Relaxed structures: CdAl4P4Se

In CdAl4P4Se, every Se atom was replaced by S or Te. Each began in the structure of CdAl4P4Se, and the atoms and the lattice relaxed within its symmetry.

CdAl4P4Se (R3m), relaxed in PBEsol (VASP):
{"group": "R3m", "cell": {"a": 3.916, "c": 48.974}, "sites": [["Al", "3a", 0, 0, 0.2036], ["Al", "3a", 0, 0, 0.409], ["Al", "3a", 0, 0, 0.601], ["Al", "3a", 0, 0, 0.8062], ["Cd", "3a", 0, 0, 0], ["P", "3a", 0, 0, 0.155], ["P", "3a", 0, 0, 0.5524], ["P", "3a", 0, 0, 0.7576], ["P", "3a", 0, 0, 0.9495], ["Se", "3a", 0, 0, 0.3601]]}

CdAl4P4S (R3m), relaxed in PBEsol (VASP):
{"group": "R3m", "cell": {"a": 3.896, "c": 48.267}, "sites": [["Al", "3a", 0, 0, 0.2037], ["Al", "3a", 0, 0, 0.4068], ["Al", "3a", 0, 0, 0.6022], ["Al", "3a", 0, 0, 0.8052], ["Cd", "3a", 0, 0, 0.0025], ["P", "3a", 0, 0, 0.1544], ["P", "3a", 0, 0, 0.5529], ["P", "3a", 0, 0, 0.7558], ["P", "3a", 0, 0, 0.9511], ["S", "3a", 0, 0, 0.3599]]}

CdAl4P4S (R3m), relaxed in r2SCAN (VASP):
{"group": "R3m", "cell": {"a": 3.898, "c": 48.441}, "sites": [["Al", "3a", 0, 0, 0.1948], ["Al", "3a", 0, 0, 0.3981], ["Al", "3a", 0, 0, 0.5929], ["Al", "3a", 0, 0, 0.7965], ["Cd", "3a", 0, 0, 0.9977], ["P", "3a", 0, 0, 0.0492], ["P", "3a", 0, 0, 0.2439], ["P", "3a", 0, 0, 0.4473], ["P", "3a", 0, 0, 0.8456], ["S", "3a", 0, 0, 0.6396]]}

CdAl4P4Te (R3m), relaxed in PBEsol (VASP):
{"group": "R3m", "cell": {"a": 3.953, "c": 50.072}, "sites": [["Al", "3a", 0, 0, 0.2035], ["Al", "3a", 0, 0, 0.4124], ["Al", "3a", 0, 0, 0.5992], ["Al", "3a", 0, 0, 0.8079], ["Cd", "3a", 0, 0, 0.9963], ["P", "3a", 0, 0, 0.156], ["P", "3a", 0, 0, 0.5516], ["P", "3a", 0, 0, 0.7603], ["P", "3a", 0, 0, 0.947], ["Te", "3a", 0, 0, 0.3603]]}

CdAl4P4Te (R3m), held on the lattice of CdAl4P4Se, relaxed in HSE06 (VASP):
{"group": "R3m", "cell": {"a": 3.92, "c": 49.108}, "sites": [["Al", "3a", 0, 0, 0.1919], ["Al", "3a", 0, 0, 0.401], ["Al", "3a", 0, 0, 0.5871], ["Al", "3a", 0, 0, 0.7965], ["Cd", "3a", 0, 0, 0.0037], ["P", "3a", 0, 0, 0.0535], ["P", "3a", 0, 0, 0.2397], ["P", "3a", 0, 0, 0.4487], ["P", "3a", 0, 0, 0.8442], ["Te", "3a", 0, 0, 0.6393]]}

CdAl4P4Te (R3m), held on the lattice of CdAl4P4Se, relaxed in PBEsol (VASP):
{"group": "R3m", "cell": {"a": 3.917, "c": 48.97}, "sites": [["Al", "3a", 0, 0, 0.2037], ["Al", "3a", 0, 0, 0.4127], ["Al", "3a", 0, 0, 0.5993], ["Al", "3a", 0, 0, 0.8081], ["Cd", "3a", 0, 0, 0.9962], ["P", "3a", 0, 0, 0.1558], ["P", "3a", 0, 0, 0.5514], ["P", "3a", 0, 0, 0.7602], ["P", "3a", 0, 0, 0.9466], ["Te", "3a", 0, 0, 0.3604]]}

CdAl4P4Te (R3m), held on the lattice of CdAl4P4Se, relaxed in r2SCAN (VASP):
{"group": "R3m", "cell": {"a": 3.919, "c": 49.136}, "sites": [["Al", "3a", 0, 0, 0.2036], ["Al", "3a", 0, 0, 0.4128], ["Al", "3a", 0, 0, 0.5991], ["Al", "3a", 0, 0, 0.8081], ["Cd", "3a", 0, 0, 0.9962], ["P", "3a", 0, 0, 0.1559], ["P", "3a", 0, 0, 0.5513], ["P", "3a", 0, 0, 0.7603], ["P", "3a", 0, 0, 0.9464], ["Te", "3a", 0, 0, 0.3607]]}
